Relaxed surfaces of Cu2SiTe3 (Pnnm)

Miller indices refer to the conventional cell with roughly a = 7.3 Å, b = 7.1 Å, c = 12.6 Å. A slab's termination, or an adsorbate's site, needn't be the most stable one. Unless it was free, the lattice is the bulk crystal's, which may come from another functional.

A (010) slab (16 Cu, 8 Si and 24 Te atoms), relaxed in r2SCAN with the first 24 atoms held:
48
Lattice="7.2332 0 0 0 12.5769 0 0 0 26.472" pbc="T T F"
Cu 1.434 2.082 10.653
Cu 1.434 10.495 10.653
Si 1.421 6.288 10.759
Te 6.111 2.092 11.334
Te 6.095 6.288 11.269
Te 6.111 10.484 11.334
Te 2.494 4.196 11.615
Te 2.494 8.381 11.615
Te 2.479 0 11.68
Si 5.038 0 12.19
Cu 5.051 4.207 12.296
Cu 5.051 8.37 12.296
Cu 2.183 4.207 14.176
Cu 2.183 8.37 14.176
Si 2.195 0 14.282
Te 4.755 0 14.792
Te 4.739 4.196 14.857
Te 4.739 8.381 14.857
Te 1.123 2.092 15.138
Te 1.123 10.484 15.138
Te 1.138 6.288 15.203
Si 5.812 6.288 15.713
Cu 5.799 2.082 15.819
Cu 5.799 10.495 15.819
Te 4.655 0 7.779
Te 4.706 4.232 7.753
Te 4.706 8.345 7.753
Te 0.977 2.092 7.971
Te 0.977 10.485 7.971
Si 2.256 0 8.124
Te 1.131 6.288 8.199
Si 5.784 6.288 8.671
Cu 5.659 2.113 8.799
Cu 5.659 10.464 8.799
Cu 2.442 3.971 8.895
Cu 2.442 8.606 8.895
Cu 4.791 3.971 17.577
Cu 4.791 8.606 17.577
Cu 1.574 2.113 17.673
Cu 1.574 10.464 17.673
Si 1.449 6.288 17.801
Si 4.977 0 18.348
Te 6.103 6.288 18.273
Te 6.257 2.092 18.501
Te 6.257 10.485 18.501
Te 2.579 0 18.693
Te 2.527 4.232 18.719
Te 2.527 8.345 18.719

A (001) slab (8 Cu, 4 Si and 12 Te atoms), relaxed in r2SCAN:
24
Lattice="7.0455 0 0 0 7.2332 0 0 0 24.7333" pbc="T T F"
Te 1.833 2.351 7.006
Te 5.213 4.883 7.006
Cu 4.259 2.605 7.714
Cu 2.787 4.628 7.714
Si 1.088 1.427 9.184
Si 5.958 5.806 9.184
Te 5.545 1.15 9.27
Te 1.501 6.083 9.27
Cu 4.481 2.217 11.32
Te 1.921 2.466 11.306
Te 5.125 4.767 11.306
Cu 2.564 5.017 11.32
Te 5.444 1.151 13.427
Cu 0.958 1.4 13.413
Cu 6.087 5.833 13.413
Te 1.602 6.082 13.427
Si 4.61 2.189 15.549
Te 2.022 2.467 15.463
Te 5.023 4.766 15.463
Si 2.435 5.044 15.549
Cu 0.736 1.012 17.019
Cu 6.309 6.221 17.019
Te 5.355 1.266 17.727
Te 1.69 5.967 17.727

A (100) slab (16 Cu, 8 Si and 24 Te atoms), relaxed in r2SCAN:
48
Lattice="7.0455 0 0 0 12.5769 0 0 0 26.4812" pbc="T T F"
Te 5.456 6.288 6.929
Te 5.261 2.082 7.071
Te 5.261 10.495 7.071
Si 0.638 6.288 7.914
Cu 0.539 2.166 7.986
Cu 0.539 10.411 7.986
Si 4.498 0 8.218
Te 1.93 4.225 8.329
Cu 4.623 4.26 8.267
Cu 4.623 8.317 8.267
Te 1.93 8.352 8.329
Te 1.837 0 8.443
Te 4.971 0 10.791
Te 5.059 4.194 10.831
Te 5.059 8.383 10.831
Cu 2.492 4.202 10.928
Cu 2.492 8.375 10.928
Si 2.373 0 10.993
Cu 6.013 2.063 11.851
Si 5.911 6.288 11.885
Cu 6.013 10.514 11.851
Te 1.535 2.103 12.042
Te 1.47 6.288 11.995
Te 1.535 10.474 12.042
Te 5.51 2.103 14.439
Te 5.51 10.474 14.439
Te 5.576 6.288 14.486
Cu 1.032 2.063 14.63
Si 1.135 6.288 14.596
Cu 1.032 10.514 14.63
Si 4.672 0 15.488
Cu 4.554 4.202 15.554
Cu 4.554 8.375 15.554
Te 2.075 0 15.69
Te 1.986 4.194 15.65
Te 1.986 8.383 15.65
Te 5.209 0 18.038
Te 5.116 4.225 18.152
Cu 2.422 4.26 18.214
Cu 2.422 8.317 18.214
Te 5.116 8.352 18.152
Si 2.548 0 18.263
Cu 6.507 2.166 18.495
Cu 6.507 10.411 18.495
Si 6.407 6.288 18.567
Te 1.785 2.082 19.41
Te 1.785 10.495 19.41
Te 1.589 6.288 19.552

A (011) slab (16 Cu, 8 Si and 24 Te atoms), relaxed in r2SCAN with the first 20 atoms held:
48
Lattice="7.2332 0 0 0 14.4159 0 0 0 26.1582" pbc="T T F"
Si 2.195 1.211 10.918
Si 1.421 8.418 10.918
Cu 5.051 5.851 11.242
Cu 5.799 13.059 11.242
Te 4.755 0.961 11.363
Te 6.095 8.169 11.363
Te 1.123 2.618 12.687
Te 2.494 9.826 12.687
Cu 2.183 4.933 12.881
Cu 1.434 12.141 12.881
Cu 5.799 2.275 13.277
Cu 5.051 9.483 13.277
Te 4.739 4.59 13.471
Te 6.111 11.798 13.471
Te 1.138 6.247 14.795
Te 2.479 13.455 14.795
Cu 1.434 1.357 14.916
Cu 2.183 8.565 14.916
Si 5.812 5.997 15.24
Si 5.038 13.205 15.24
Te 6.115 1.043 7.277
Te 4.735 8.251 7.277
Te 2.374 2.308 8.605
Te 1.242 9.516 8.605
Si 4.952 2.257 9.044
Cu 4.314 6.543 9.008
Si 5.898 9.465 9.044
Cu 6.536 13.751 9.008
Te 5.941 4.56 9.159
Te 4.908 11.768 9.159
Cu 1.169 4.343 9.413
Cu 2.448 11.551 9.413
Te 2.415 6.134 10.632
Te 1.202 13.342 10.632
Te 6.031 1.074 15.526
Te 4.818 8.282 15.526
Cu 4.785 2.864 16.745
Cu 6.064 10.072 16.745
Te 2.325 2.648 16.999
Te 1.292 9.856 16.999
Si 1.335 4.95 17.114
Si 2.281 12.158 17.114
Cu 0.697 0.665 17.15
Cu 2.919 7.873 17.15
Te 5.991 4.9 17.554
Te 4.859 12.107 17.554
Te 2.498 6.164 18.882
Te 1.118 13.372 18.882
